Relaxed surfaces of W2N3 (P63/mcm)

Miller indices refer to the conventional cell with roughly a = 5.0 Å, c = 10.2 Å. A slab's termination, or an adsorbate's site, needn't be the most stable one. Unless it was free, the lattice is the bulk crystal's, which may come from another functional.

A (10-12) slab (48 N and 32 W atoms), relaxed in r2SCAN with the first 30 atoms held:
80
Lattice="4.9745 0 0 0 13.2437 0 0 0 27.2241" pbc="T T F"
N 1.683 2.863 11.195
N 0.804 9.485 11.195
W 2.487 1.016 11.447
W 0 7.638 11.447
N 4.17 5.792 11.7
N 3.291 12.414 11.7
W 3.339 3.886 11.963
W 4.123 10.508 11.963
N 4.096 1.957 12.253
N 3.366 8.579 12.253
N 1.683 4.801 12.856
N 0.804 11.423 12.856
W 0.783 2.926 13.083
W 1.704 9.548 13.083
N 1.683 1.051 13.311
N 0.804 7.673 13.311
N 4.096 3.895 13.913
N 3.366 10.517 13.913
W 3.339 1.966 14.204
W 4.123 8.588 14.204
N 4.17 0.06 14.467
N 3.291 6.682 14.467
W 2.487 4.836 14.719
W 0 11.458 14.719
N 1.683 2.989 14.971
N 0.804 9.611 14.971
W 0.852 1.083 15.234
W 1.635 7.705 15.234
N 0.879 5.776 15.525
N 1.608 12.398 15.525
N 3.709 2.851 7.138
N 3.753 9.472 7.138
W 4.089 1.126 7.831
W 3.373 7.748 7.831
N 4.279 5.77 7.864
N 3.182 12.392 7.864
W 4.923 3.753 8.269
W 2.539 10.375 8.269
N 0.827 1.957 8.394
N 1.66 8.579 8.394
W 1.597 0.151 8.794
W 0.89 6.773 8.794
N 1.633 4.8 8.931
N 0.854 11.422 8.931
N 3.325 1.059 9.604
N 4.136 7.681 9.604
W 3.293 5.739 9.778
W 4.168 12.361 9.778
N 4.19 3.856 10.024
N 3.272 10.478 10.024
N 0.845 0.065 10.676
N 1.642 6.686 10.676
W 0.879 4.773 10.929
W 1.609 11.395 10.929
N 4.164 1.969 16.146
N 3.298 8.591 16.146
W 3.264 0.126 16.347
W 4.198 6.748 16.347
N 3.347 4.853 16.557
N 4.115 11.475 16.557
N 1.601 1.041 17.203
N 0.886 7.663 17.203
W 1.671 5.744 17.467
W 0.816 12.366 17.467
N 0.862 3.758 17.651
N 1.626 10.38 17.651
W 0.05 1.884 18.094
W 2.437 8.506 18.094
N 4.124 0.136 18.321
N 3.337 6.758 18.321
W 4.17 4.897 18.414
W 3.292 11.519 18.414
N 3.428 3.121 18.878
N 4.034 9.742 18.878
W 1.719 3.71 19.39
N 0.837 5.482 19.415
W 0.769 10.332 19.39
N 1.651 12.103 19.415
N 0.761 2.171 19.819
N 1.726 8.793 19.819

A (10-12) slab (48 N and 32 W atoms), relaxed in r2SCAN with the first 30 atoms held:
80
Lattice="4.9745 0 0 0 13.2437 0 0 0 27.8268" pbc="T T F"
N 1.608 1.093 11.7
N 0.879 7.714 11.7
W 1.635 5.785 11.99
W 0.852 12.407 11.99
N 0.804 3.88 12.253
N 1.683 10.501 12.253
W 0 2.033 12.505
W 2.487 8.655 12.505
N 4.17 0.186 12.757
N 3.291 6.808 12.757
W 4.123 4.903 13.02
W 3.339 11.524 13.02
N 3.366 2.973 13.311
N 4.096 9.595 13.311
N 0.804 5.818 13.913
N 1.683 12.44 13.913
W 1.704 3.943 14.141
W 0.783 10.564 14.141
N 0.804 2.067 14.368
N 1.683 8.689 14.368
N 3.366 4.912 14.971
N 4.096 11.534 14.971
W 4.123 2.983 15.262
W 3.339 9.604 15.262
N 3.291 1.077 15.525
N 4.17 7.699 15.525
W 0 5.852 15.777
W 2.487 12.474 15.777
N 0.804 4.006 16.029
N 1.683 10.627 16.029
N 1.729 4.683 7.389
N 1.666 1.367 7.801
W 0.768 3.131 7.834
N 0.808 8.075 7.795
W 1.692 9.774 7.905
N 3.523 10.503 8.204
N 4.051 3.765 8.363
W 3.318 1.965 8.798
W 4.112 8.691 8.811
N 4.172 0.092 8.866
N 3.309 6.76 8.912
W 2.445 4.963 9.102
W 4.969 11.547 9.3
N 1.631 3.104 9.569
N 0.818 9.687 9.657
W 0.832 1.126 9.756
W 1.635 7.767 9.765
N 0.887 5.842 10.011
N 1.616 12.431 9.997
N 4.126 2.008 10.663
N 3.316 8.654 10.669
W 3.269 0.116 10.86
W 4.192 6.754 10.868
N 3.298 4.909 11.072
N 4.155 11.496 11.092
W 1.624 2.09 16.295
W 0.865 8.718 16.299
N 1.633 6.805 16.546
N 0.865 0.179 16.576
N 3.292 3.013 17.197
N 4.148 9.612 17.185
W 4.179 1.124 17.446
W 3.279 7.744 17.438
N 4.122 5.811 17.613
N 3.244 12.501 17.663
N 0.876 2.093 18.268
N 1.612 8.693 18.297
W 0.865 6.723 18.429
W 1.618 0.177 18.523
N 0.738 11.521 18.535
N 1.656 4.914 18.817
W 2.553 3.187 18.949
W 0.014 9.88 18.894
N 3.238 1.151 19.344
N 4.25 7.703 19.347
W 3.376 5.787 19.394
W 4.244 12.524 19.625
N 3.792 4.052 20.064
N 3.889 10.719 20.163
N 0.779 13.233 20.327

A (10-13) slab (48 N and 32 W atoms), relaxed in r2SCAN with the first 31 atoms held:
80
Lattice="4.9745 0 0 2.4872 16.3766 0 0 0 25.1592" pbc="T T F"
W 1.635 9.957 10.606
N 5.853 11.905 10.707
N 4.17 15.727 10.871
W 0.783 1.233 11.023
N 1.683 3.116 11.175
N 3.366 6.938 11.339
W 4.123 8.886 11.44
N 3.291 10.806 11.563
W 2.487 12.666 11.684
N 6.658 14.525 11.806
W 3.339 0.069 11.929
N 4.096 2.017 12.03
N 5.779 5.838 12.194
W 1.704 7.721 12.346
N 5.779 9.604 12.498
N 4.096 13.426 12.662
W 3.339 15.374 12.763
N 1.683 0.918 12.886
W 2.487 2.777 13.007
N 3.291 4.637 13.129
W 4.123 6.557 13.252
N 3.366 8.505 13.353
N 6.658 12.327 13.517
W 5.758 14.21 13.669
N 6.658 16.093 13.82
N 0.879 3.538 13.985
W 1.635 5.486 14.085
N 5.779 7.406 14.208
W 4.974 9.266 14.33
N 4.17 11.125 14.452
W 3.339 13.045 14.575
N 1.917 8.018 7.164
N 1.671 4.601 7.279
N 3.223 11.501 7.737
N 3.709 15.281 7.81
W 1.201 6.308 7.855
W 2.359 9.618 7.916
W 4.126 13.457 8.119
N 4.306 6.329 8.167
N 4.175 2.912 8.278
W 3.379 4.657 8.502
N 5.775 10.356 8.666
W 6.563 12.339 8.852
N 5.784 14.177 8.908
N 1.715 1.553 9.116
W 4.881 15.956 9.117
W 0.902 3.494 9.273
N 3.285 9.217 9.523
N 1.831 5.473 9.58
W 4.156 11.136 9.688
N 3.309 13.04 9.86
N 4.086 0.452 9.998
W 3.356 2.399 10.124
W 5.045 6.092 10.318
N 4.244 4.277 10.354
N 5.756 8.054 10.497
N 4.088 14.977 14.682
N 3.332 2.469 14.838
W 4.171 4.354 15.006
N 3.284 6.261 15.141
N 1.756 9.955 15.157
W 5.832 11.932 15.429
N 6.63 13.865 15.592
N 0.849 1.197 15.693
W 2.529 15.634 15.745
W 1.655 3.162 15.909
N 0.829 5.129 16.027
W 3.316 10.804 16.257
N 4.153 12.545 16.436
N 4.245 9.101 16.467
N 3.413 0.337 16.747
W 4.152 2.176 16.691
W 2.372 5.897 16.766
W 6.101 9.167 16.861
N 3.287 4.083 16.97
W 1.705 0.811 17.375
N 6.6 10.891 17.436
N 1.887 7.491 17.53
N 3.227 15.582 17.481
N 0.838 2.571 17.763

A (11-24) slab (72 N and 48 W atoms), relaxed in r2SCAN:
120
Lattice="8.6161 0 0 0 14.1472 0 0 0 24.7928" pbc="T T F"
W 0 0.53 7.537
W 2.793 0.597 7.513
W 5.823 0.597 7.513
N 1.353 2.097 7.602
N 7.263 2.097 7.602
N 0 12.496 7.639
N 4.308 1.947 7.721
N 2.868 12.824 7.668
N 5.748 12.824 7.668
N 4.308 5.624 7.935
N 0 8.677 7.926
W 0 3.337 8.019
N 1.283 5.249 8.184
N 7.333 5.249 8.184
N 2.967 8.422 8.233
N 5.65 8.422 8.233
W 0 10.511 8.299
W 2.777 6.585 8.608
W 5.839 6.585 8.608
W 0 6.854 8.681
W 1.473 12.956 9.134
W 4.308 12.967 9.142
W 7.143 12.956 9.134
N 2.916 0.388 9.449
N 5.7 0.388 9.449
N 0 0.245 9.475
W 4.308 8.854 9.454
N 1.416 10.866 9.486
N 4.308 10.876 9.497
N 7.2 10.866 9.486
W 4.308 1.974 9.669
N 2.891 3.328 9.939
N 5.725 3.328 9.939
N 0 3.352 9.926
N 4.308 6.909 10.021
N 1.427 6.902 10.139
N 7.189 6.902 10.139
W 4.308 4.845 10.244
W 1.471 4.799 10.288
W 7.145 4.799 10.288
W 2.855 11.244 10.955
W 5.761 11.244 10.955
W 0 11.207 11.056
N 2.933 9.222 11.248
N 5.683 9.222 11.248
N 1.395 12.74 11.234
N 7.221 12.74 11.234
N 0 9.143 11.33
N 4.308 12.709 11.265
W 0 0.022 11.533
W 0 7.125 11.52
N 4.308 1.608 11.702
N 1.382 1.522 11.77
N 7.234 1.522 11.77
N 0 5.126 11.769
N 2.932 5.096 11.772
N 5.684 5.096 11.772
W 0 3.06 12.046
W 2.821 3.037 12.053
W 5.795 3.037 12.053
W 1.487 9.515 12.74
W 4.308 9.492 12.747
W 7.129 9.515 12.74
N 4.308 7.426 13.024
N 1.376 7.456 13.021
N 7.24 7.456 13.021
N 2.926 11.03 13.023
N 5.69 11.03 13.023
N 0 10.944 13.09
W 4.308 5.427 13.273
W 4.308 12.53 13.26
N 1.375 3.33 13.544
N 7.241 3.33 13.544
N 4.308 3.409 13.463
N 0 13.99 13.528
N 2.913 13.959 13.559
N 5.703 13.959 13.559
W 4.308 1.345 13.737
W 1.453 1.308 13.838
W 7.163 1.308 13.838
W 0 7.707 14.549
W 2.837 7.753 14.505
W 5.779 7.753 14.505
N 2.881 5.65 14.654
N 5.735 5.65 14.654
N 0 5.643 14.772
N 1.417 9.224 14.854
N 4.308 9.2 14.867
N 7.199 9.224 14.854
W 0 10.578 15.123
N 0 1.676 15.296
N 2.892 1.686 15.307
N 5.725 1.686 15.307
W 0 3.698 15.339
N 1.392 12.164 15.344
N 7.224 12.164 15.344
N 4.308 12.307 15.318
W 0 13.732 15.651
W 2.835 13.744 15.659
W 5.781 13.744 15.659
W 4.308 5.698 16.112
W 1.531 5.967 16.185
W 7.085 5.967 16.185
W 4.308 2.041 16.494
N 1.341 4.13 16.56
N 7.275 4.13 16.56
N 3.025 7.303 16.609
N 5.591 7.303 16.609
W 4.308 9.215 16.774
N 4.308 3.875 16.867
N 0 6.928 16.858
N 0 10.605 17.071
N 1.44 13.875 17.125
N 7.176 13.875 17.125
N 4.308 0.056 17.153
N 2.955 10.455 17.191
N 5.661 10.455 17.191
W 1.515 11.955 17.28
W 4.308 12.022 17.255
W 7.101 11.955 17.28

A (11-23) slab (72 N and 48 W atoms), relaxed in r2SCAN with the first 43 atoms held:
120
Lattice="8.6161 0 0 4.308 12.5235 0 0 0 26.7253" pbc="T T F"
N 8.616 3.161 11.305
N 2.915 3.116 11.365
N 5.701 3.116 11.365
W 4.308 7.6 11.62
W 7.14 7.641 11.565
W 10.092 7.641 11.565
N 8.616 9.116 11.718
N 5.701 9.161 11.658
N 11.531 9.161 11.658
W 4.308 10.635 11.75
N 5.701 12.108 11.842
N 11.531 12.108 11.842
N 8.616 12.153 11.782
W 2.832 1.105 11.935
W 5.784 1.105 11.935
W 8.616 1.146 11.88
N 7.223 5.629 12.135
N 10.009 5.629 12.135
N 4.308 5.585 12.195
W 4.308 3.632 12.749
N 4.308 1.679 13.303
N 1.393 1.635 13.363
N 7.223 1.635 13.363
W 8.616 6.118 13.618
W 2.832 6.159 13.563
W 5.784 6.159 13.563
N 4.308 7.634 13.716
N 7.223 7.679 13.656
N 10.009 7.679 13.656
W 8.616 9.153 13.748
N 7.223 10.626 13.839
N 10.009 10.626 13.839
N 4.308 10.671 13.779
W 5.784 12.146 13.932
W 11.449 12.146 13.932
W 8.616 12.187 13.877
N 2.915 4.147 14.132
N 5.701 4.147 14.132
N 8.616 4.103 14.192
W 8.616 2.15 14.746
N 8.616 0.197 15.3
N 2.915 0.153 15.36
N 5.701 0.153 15.36
N 4.308 5.543 7.209
N 5.678 12.108 7.592
N 11.553 12.108 7.592
W 4.308 10.576 7.741
W 7.135 10.642 7.704
W 10.096 10.641 7.703
N 1.345 2.639 7.802
N 7.271 2.64 7.801
N 4.308 2.754 7.843
N 8.616 12.031 7.786
W 8.616 0.846 7.865
W 8.616 4.1 7.991
W 2.948 4.176 7.987
W 5.668 4.176 7.988
N 4.308 8.543 8.082
N 7.18 8.757 8.127
N 10.052 8.757 8.126
W 4.307 6.665 8.803
N 7.189 4.659 9.331
N 10.043 4.659 9.332
N 4.308 4.646 9.459
W 5.787 9.112 9.559
W 8.616 9.082 9.573
W 11.445 9.112 9.559
N 4.308 10.588 9.706
N 7.227 10.68 9.666
N 10.005 10.68 9.666
W 8.616 12.243 9.721
N 2.892 1.098 9.828
N 5.724 1.099 9.828
N 8.616 1.138 9.765
W 1.489 2.613 9.911
W 4.308 2.643 9.905
W 7.127 2.613 9.911
N 2.913 7.11 10.127
N 5.702 7.11 10.126
N 8.616 7.065 10.179
W 8.615 5.124 10.748
W 4.302 4.629 15.612
W 7.13 4.658 15.583
W 10.08 4.68 15.581
N 8.576 6.147 15.726
N 2.914 6.182 15.682
N 5.699 6.182 15.688
N 8.633 9.214 15.801
W 4.322 10.699 15.838
W 4.295 7.628 15.866
N 5.721 9.158 15.911
N 11.551 9.162 15.907
W 7.173 10.698 15.92
W 10.091 10.698 15.927
N 1.439 2.625 16.056
N 7.198 2.62 16.085
N 4.306 2.614 16.157
W 4.401 0.773 16.998
N 5.78 11.286 17.288
N 8.621 11.276 17.309
N 11.521 11.271 17.318
W 8.625 2.89 17.504
W 2.752 3.1 17.499
W 5.796 3.224 17.534
W 8.677 6.422 17.613
N 7.293 4.535 17.741
N 9.877 4.586 17.741
N 10.024 7.629 17.715
N 4.339 7.822 17.791
N 4.291 4.279 17.949
W 8.674 9.268 17.887
W 5.793 9.222 17.957
W 11.462 9.252 18.027
N 7.299 7.757 18.07
N 2.996 1.42 18.177
N 5.673 1.399 18.151
W 4.358 11.882 18.345
N 8.638 1.261 18.532
N 9.992 9.62 19.196
N 4.432 10.124 19.242

A (11-22) slab (60 N and 40 W atoms), relaxed in r2SCAN:
100
Lattice="8.6161 0 0 0 11.2208 0 0 0 26.1974" pbc="T T F"
N 1.383 8.044 7.326
N 7.233 8.044 7.326
N 0 10.807 7.839
N 0 5.227 8.227
W 1.541 6.467 8.333
W 7.075 6.467 8.333
W 0 8.878 8.31
N 2.992 4.904 8.415
N 5.624 4.904 8.415
W 4.308 6.442 8.454
N 2.93 1.88 8.739
N 5.686 1.88 8.739
W 4.308 3.183 8.823
W 1.435 0.452 9
W 7.181 0.452 9
N 0 1.92 8.983
W 4.308 0.431 9.149
N 0 7.261 9.533
N 2.856 7.165 9.68
N 5.76 7.165 9.68
N 4.308 9.723 9.866
N 1.406 9.841 9.851
N 7.21 9.841 9.851
W 0 5.338 10.444
W 2.813 5.255 10.521
W 5.803 5.255 10.521
N 4.308 3.763 10.634
N 1.397 3.785 10.689
N 7.219 3.785 10.689
W 0 2.375 10.829
W 4.308 7.985 10.851
N 1.387 0.828 11
N 7.229 0.828 11
N 4.308 0.784 11.092
W 0 10.501 11.238
W 2.822 10.524 11.196
W 5.794 10.524 11.196
N 4.308 6.054 11.74
N 1.392 6.05 11.833
N 7.224 6.05 11.833
N 0 8.617 12.179
N 2.915 8.671 12.151
N 5.701 8.671 12.151
W 4.308 4.189 12.694
W 1.466 4.181 12.764
W 7.15 4.181 12.764
N 0 2.711 12.904
N 2.91 2.666 12.944
N 5.706 2.666 12.944
W 4.308 1.2 13.099
W 0 6.81 13.099
N 0 10.909 13.293
N 2.91 10.954 13.253
N 5.706 10.954 13.253
W 1.466 9.439 13.433
W 7.15 9.439 13.433
W 4.308 9.431 13.504
N 2.915 4.949 14.046
N 5.701 4.949 14.046
N 0 5.003 14.019
N 1.392 7.57 14.364
N 7.224 7.57 14.364
N 4.308 7.566 14.457
W 0 3.119 14.959
W 2.822 3.096 15.001
W 5.794 3.096 15.001
N 4.308 1.615 15.105
N 1.387 1.571 15.197
N 7.229 1.571 15.197
W 4.308 5.635 15.347
W 0 0.025 15.368
N 1.397 9.835 15.508
N 7.219 9.835 15.508
N 4.308 9.857 15.564
W 2.813 8.365 15.676
W 5.803 8.365 15.676
W 0 8.283 15.754
N 1.406 3.779 16.346
N 7.21 3.779 16.346
N 4.308 3.897 16.332
N 2.856 6.455 16.518
N 5.76 6.455 16.518
N 0 6.359 16.664
W 4.308 1.968 17.048
N 0 0.48 17.215
W 1.435 1.948 17.198
W 7.181 1.948 17.198
W 4.308 10.438 17.374
N 2.93 0.519 17.459
N 5.686 0.519 17.459
W 4.308 7.179 17.743
N 2.992 8.716 17.783
N 5.624 8.716 17.783
W 0 4.742 17.888
W 1.541 7.153 17.864
W 7.075 7.153 17.864
N 0 8.393 17.971
N 0 2.813 18.359
N 1.383 5.577 18.871
N 7.233 5.577 18.871

A (0001) slab (48 N and 32 W atoms), relaxed in r2SCAN:
80
Lattice="4.9745 0 0 0 8.6161 0 0 0 34.8557" pbc="T T F"
W 0.03 0 7.748
N 1.717 0 8.51
N 4.154 1.458 8.518
N 4.154 7.158 8.518
N 1.666 2.878 8.706
N 4.131 4.308 8.698
N 1.666 5.738 8.706
W 3.326 2.876 9.846
W 3.326 5.74 9.846
W 3.254 0 9.893
W 0.88 1.524 9.896
W 0.795 4.308 9.868
W 0.88 7.092 9.896
N 1.592 0 11.139
N 4.166 1.383 11.131
N 4.166 7.233 11.131
N 1.697 2.913 11.185
N 4.096 4.308 11.177
N 1.697 5.703 11.185
W 4.957 0 12.395
W 2.493 4.308 12.373
N 3.361 0 13.632
N 0.802 1.391 13.635
N 3.291 2.92 13.647
N 3.291 5.696 13.647
N 0.802 7.225 13.635
N 0.885 4.308 13.65
W 1.703 0 14.911
W 4.121 1.478 14.912
W 1.636 2.833 14.916
W 4.193 4.308 14.92
W 1.636 5.783 14.916
W 4.121 7.138 14.912
N 3.364 0 16.187
N 0.803 1.391 16.187
N 3.292 2.914 16.192
N 0.882 4.308 16.193
N 3.292 5.702 16.192
N 0.803 7.225 16.187
W 4.97 0 17.422
W 2.492 4.308 17.433
N 1.606 0 18.663
N 4.17 1.394 18.664
N 1.684 2.917 18.668
N 4.098 4.308 18.669
N 1.684 5.699 18.668
N 4.17 7.222 18.664
W 3.269 0 19.936
W 0.851 1.475 19.939
W 3.341 2.83 19.943
W 0.784 4.308 19.945
W 3.341 5.786 19.943
W 0.851 7.141 19.939
N 1.603 0 21.205
N 4.17 1.388 21.209
N 1.686 2.917 21.221
N 4.101 4.308 21.224
N 1.686 5.699 21.221
N 4.17 7.228 21.209
W 4.969 0 22.483
W 2.504 4.308 22.46
N 3.365 0 23.678
N 0.79 1.395 23.67
N 3.296 2.925 23.724
N 0.895 4.308 23.716
N 3.296 5.691 23.724
N 0.79 7.221 23.67
W 1.692 0 24.988
W 4.136 1.432 25.01
W 1.607 2.784 24.959
W 4.207 4.308 24.963
W 1.607 5.832 24.959
W 4.136 7.184 25.01
N 3.331 0 26.158
N 0.822 1.43 26.15
N 0.822 7.186 26.15
N 3.308 2.85 26.337
N 0.771 4.308 26.346
N 3.308 5.766 26.337
W 2.458 4.308 27.107

A (20-23) slab (72 N and 48 W atoms), relaxed in r2SCAN with the first 50 atoms held:
120
Lattice="4.9745 0 0 2.4872 23.9097 0 0 0 27.2177" pbc="T T F"
N 3.291 7.928 11.427
N 5.779 10.898 11.526
W 4.191 21.368 11.476
N 1.608 13.735 11.693
W 3.339 3.22 11.812
W 2.487 6.133 11.93
N 4.17 16.635 11.901
W 1.635 9.046 12.047
N 3.291 19.541 11.958
N 5.853 22.442 12.166
N 4.17 1.368 12.333
N 1.683 4.339 12.432
W 3.271 14.808 12.383
N 0.879 7.175 12.599
W 6.61 20.57 12.718
N 3.291 10.075 12.807
W 2.487 23.483 12.836
N 4.17 12.982 12.865
W 0.852 2.487 12.953
N 6.583 15.882 13.072
N 5.779 18.718 13.239
W 4.191 8.249 13.289
N 3.291 21.689 13.338
N 1.608 0.615 13.505
W 5.826 14.011 13.624
N 4.17 3.516 13.713
W 4.974 16.924 13.742
N 3.291 6.422 13.771
W 4.123 19.837 13.859
N 5.853 9.322 13.978
N 1.683 12.159 14.145
W 3.271 1.689 14.195
N 4.17 15.129 14.244
N 3.366 17.966 14.411
W 1.635 7.451 14.53
W 2.487 10.364 14.648
N 5.779 20.866 14.619
N 6.658 23.772 14.677
W 3.339 13.277 14.766
N 1.608 2.763 14.885
N 0.804 5.599 15.051
W 6.678 19.039 15.101
N 3.291 8.569 15.15
N 4.096 11.406 15.317
W 0.852 0.891 15.436
N 1.683 14.306 15.525
W 4.974 3.805 15.554
N 5.779 17.213 15.583
W 4.123 6.718 15.672
N 3.366 20.113 15.791
N 3.256 1.488 7.416
W 4.216 0.029 8.065
N 6.722 18.852 8.337
N 5.816 22.18 8.273
N 0.944 0.706 8.493
N 1.714 3.738 8.689
W 5.767 17.393 8.962
W 2.539 2.001 9.091
N 5.736 12.264 9.234
N 1.675 15.622 9.161
W 4.179 22.909 9.18
W 3.167 4.787 9.44
N 4.052 18.023 9.391
N 3.342 21.072 9.528
N 3.36 0.207 9.801
W 1.699 10.745 9.815
N 4.105 2.988 9.854
N 5.75 9.007 10.035
W 2.453 19.379 10.021
N 1.72 5.872 10.098
W 3.309 16.316 10.081
W 6.65 22.195 10.239
N 3.395 11.441 10.263
N 4.141 14.485 10.448
W 0.727 4.079 10.531
N 6.627 17.557 10.687
N 5.862 20.328 10.763
W 5.034 12.761 10.902
N 1.665 2.256 11.016
W 4.119 9.727 10.96
N 3.346 23.214 11.016
W 5.811 15.605 11.132
N 4.104 5.104 11.277
N 4.174 2.005 16.048
W 5.763 12.483 16.036
N 4.177 22.959 16.062
N 3.343 4.863 16.186
W 4.087 18.196 16.298
N 5.772 7.766 16.438
N 1.642 10.597 16.483
W 4.918 21.058 16.531
W 3.368 0.166 16.585
N 4.106 13.535 16.751
N 3.307 16.404 16.806
W 1.694 5.941 16.943
N 5.769 19.285 17.059
W 3.355 11.609 17.177
W 2.459 14.71 17.235
N 6.595 22.238 17.19
N 1.672 1.222 17.324
W 6.607 17.356 17.35
N 0.845 4.044 17.392
N 3.358 6.985 17.643
N 4.133 9.871 17.803
N 1.767 12.725 17.94
W 3.234 23.291 17.944
W 4.11 5.071 18.05
W 5.024 8.158 18.151
W 5.856 10.798 18.251
N 6.247 15.745 18.285
N 4.281 21.471 18.348
N 4.105 0.519 18.521
N 3.341 3.429 18.82
N 0.699 6.197 18.841
W 2.386 1.628 19.01
W 5.706 22.623 18.985
W 1.585 4.266 19.166
N 1.276 9.176 19.16
N 4.331 23.752 19.746
N 1.157 2.659 20.032

A (30-34) slab (108 N and 72 W atoms), relaxed in r2SCAN with the first 68 atoms held:
180
Lattice="4.9745 0 0 0 34.7475 0 0 0 27.191" pbc="T T F"
W 0 0.094 11.725
W 0.852 3.009 11.691
W 4.191 8.781 11.725
W 0 17.468 11.725
W 4.123 20.383 11.691
W 0.783 26.155 11.725
W 0.852 14.553 11.759
W 4.123 31.926 11.759
N 1.608 1.169 12.339
N 3.291 6.982 12.302
N 4.17 15.702 12.32
N 3.366 18.543 12.339
N 1.683 24.356 12.302
N 0.804 33.075 12.32
N 4.17 4.076 12.395
N 0.879 9.889 12.358
N 1.683 12.73 12.377
N 0.804 21.45 12.395
N 4.096 27.263 12.358
N 3.291 30.104 12.377
W 3.339 13.88 12.938
W 1.635 31.253 12.938
W 3.271 2.278 12.972
W 1.635 8.049 13.006
W 2.487 10.964 12.972
W 1.704 19.651 12.972
W 3.339 25.423 13.006
W 2.487 28.338 12.972
N 4.17 0.479 13.549
N 0.804 17.852 13.549
N 1.608 3.386 13.605
N 0.804 6.227 13.624
N 3.291 9.198 13.567
N 4.096 12.04 13.586
N 1.683 14.947 13.642
N 3.366 20.759 13.605
N 4.17 23.601 13.624
N 1.683 26.572 13.567
N 0.879 29.413 13.586
N 3.291 32.321 13.642
W 0 4.461 14.219
W 4.123 7.376 14.185
W 0.783 13.148 14.219
W 0 21.835 14.219
W 0.852 24.75 14.185
W 4.191 30.522 14.219
W 0.852 1.546 14.253
W 4.123 18.919 14.253
N 4.17 2.695 14.814
N 3.366 5.536 14.833
N 1.683 11.349 14.796
N 0.804 20.069 14.814
N 1.608 22.91 14.833
N 3.291 28.723 14.796
N 0.804 8.443 14.889
N 4.096 14.256 14.852
N 3.291 17.097 14.871
N 4.17 25.817 14.889
N 0.879 31.63 14.852
N 1.683 34.471 14.871
W 3.339 0.873 15.432
W 1.635 18.247 15.432
W 1.704 6.644 15.466
W 3.339 12.416 15.5
W 2.487 15.331 15.466
W 3.271 24.018 15.466
W 1.635 29.79 15.5
W 2.487 32.705 15.466
N 1.243 1.026 7.136
N 1.835 3.895 7.325
N 4.19 30.029 7.446
W 3.216 5.039 8.035
W 2.394 2.139 8.138
W 3.255 28.583 8.174
W 1.644 34.243 8.164
N 3.706 11.874 8.403
N 4.129 26.83 8.475
N 1.524 29.232 8.535
N 0.803 32.357 8.512
N 3.347 0.397 8.555
N 4.105 3.261 8.582
N 1.787 6.214 8.612
N 4.311 14.746 8.599
N 3.239 23.478 8.721
W 0.747 4.42 9.112
W 4.898 30.659 9.071
W 0.692 15.91 9.297
W 4.104 33.473 9.276
W 4.133 10.322 9.404
W 4.872 12.968 9.396
W 4.182 22.032 9.422
W 0.8 27.587 9.352
N 3.283 20.292 9.713
N 1.669 2.612 9.812
N 4.105 5.499 9.817
N 3.278 8.432 9.802
N 0.854 11.243 9.803
N 1.598 14.129 9.844
N 0.921 22.709 9.813
N 1.635 25.766 9.8
N 3.344 31.608 9.82
N 4.249 17.052 9.891
N 4.114 28.864 9.87
N 0.847 34.531 9.914
W 2.414 6.672 10.423
W 3.217 15.28 10.383
W 2.529 24.082 10.365
W 3.301 26.927 10.437
W 3.369 3.688 10.507
W 1.622 9.556 10.501
W 1.693 32.675 10.484
W 1.642 21.034 10.592
N 1.685 4.829 10.985
N 0.806 30.896 11.004
N 4.172 1.875 11.138
N 0.849 7.673 11.066
N 4.143 13.475 11.066
N 1.623 16.367 11.093
N 0.81 19.229 11.083
N 3.319 22.308 11.132
N 4.085 25.086 11.063
N 3.326 10.623 11.156
N 1.627 27.974 11.164
N 3.355 33.775 11.152
N 0.849 4.831 16.023
N 1.687 13.561 16.05
N 0.853 16.415 16.032
N 4.122 22.174 16.027
N 3.364 7.754 16.123
N 1.621 25.079 16.137
N 0.821 27.847 16.073
N 3.301 30.936 16.102
N 4.104 33.77 16.066
N 1.666 1.88 16.173
N 4.167 10.618 16.214
N 3.294 19.309 16.151
W 4.132 29.132 16.599
W 4.155 5.899 16.744
W 0.878 11.755 16.685
W 4.184 17.52 16.74
W 0.868 23.208 16.7
W 0.726 0.088 16.755
W 4.942 8.764 16.756
W 0.061 26.029 16.86
N 3.358 4.004 17.287
N 3.339 15.644 17.287
N 1.649 21.446 17.289
N 1.72 33.069 17.283
N 4.105 1.216 17.372
N 0.833 7.06 17.379
N 1.622 9.951 17.373
N 4.16 12.848 17.37
N 0.869 18.594 17.393
N 4.152 24.335 17.44
N 3.419 27.477 17.408
N 0.796 29.871 17.483
W 1.676 5.246 17.843
W 2.499 19.831 17.825
W 3.328 22.452 17.795
W 1.684 28.121 17.764
W 1.631 16.706 17.883
W 3.164 34.189 17.883
W 2.545 2.25 18.089
W 3.229 11.044 18.084
N 0.76 26.661 18.483
N 1.715 0.534 18.574
N 0.944 3.568 18.612
N 4.275 9.258 18.571
N 1.618 12.207 18.602
N 3.193 17.856 18.629
N 3.317 6.019 18.712
N 0.864 15.131 18.775
N 3.693 20.891 18.822
W 4.219 4.283 19.006
W 4.884 13.336 19.028
W 4.061 15.962 19.046
W 0.717 10.418 19.152
N 3.268 2.844 19.727
N 4.33 11.596 19.858
N 3.642 14.413 20.004
